Relaxed point defects in Zr5NbC6 (C2/m)

Each is one defect in a periodic cell, named by the atoms that it adds and removes. Nearby atoms may have rearranged, and its site needn't be the most stable one. Unless it was free, the lattice is the bulk crystal's, which may come from another functional.

Be in place of one C atom (BeC29Nb5Zr25), relaxed in r2SCAN:
60
Lattice="-7.625 0 5.3895 6.6686 4.9514 5.3928 13.3372 19.8057 10.7856" pbc="T T T"
C -1.937 0 1.369
C 0.975 1.612 1.369
Zr -0.996 1.573 2.638
Zr 1.991 3.302 2.64
C -2.888 1.614 4.02
Be -0.03 3.351 4.014
C 2.906 4.958 4.027
Zr -4.776 1.633 5.374
Zr 3.816 6.613 5.378
Zr 6.673 8.252 5.403
Zr -1.989 3.298 5.454
Zr 0.997 5.018 5.46
C 7.59 9.912 6.749
C -3.798 3.326 6.76
C -0.994 4.961 6.772
C 1.917 6.572 6.763
C 4.774 8.285 6.755
Nb 5.664 9.987 8.015
Nb -2.841 4.973 8.107
Zr -0.013 6.61 8.094
Zr 2.865 8.254 8.096
Zr 8.571 11.541 8.091
C -1.927 6.566 9.405
C 0.93 8.281 9.408
C 3.831 9.909 9.414
C 6.648 11.538 9.412
C 9.512 13.233 9.409
Zr 1.889 9.918 10.766
Zr 4.762 11.543 10.782
Zr 7.614 13.203 10.777
Zr 10.485 14.841 10.77
C 2.875 11.531 12.156
C 5.731 13.239 12.162
C 8.533 14.854 12.152
C 11.452 16.471 12.156
C 14.31 18.185 12.153
Zr 3.802 13.205 13.472
Nb 6.646 14.844 13.481
Zr 9.517 16.512 13.494
Zr 12.394 18.154 13.485
Nb 9.52 19.786 13.504
Nb 15.244 19.819 13.484
C 4.799 14.851 14.802
C 7.598 16.475 14.806
C 10.453 18.19 14.807
C 7.656 19.802 14.81
C 13.376 19.794 14.806
C 16.184 21.42 14.802
Zr 5.724 16.512 16.166
Zr 8.574 18.154 16.186
Zr 5.725 19.794 16.169
Zr 11.432 19.814 16.173
Zr 14.327 21.39 16.236
Zr 17.137 23.107 16.166
C 9.485 19.796 17.546
C 12.394 21.415 17.56
C 15.268 23.138 17.561
Zr 10.49 21.437 18.883
Zr 13.333 23.107 18.864
C 11.411 23.141 20.197
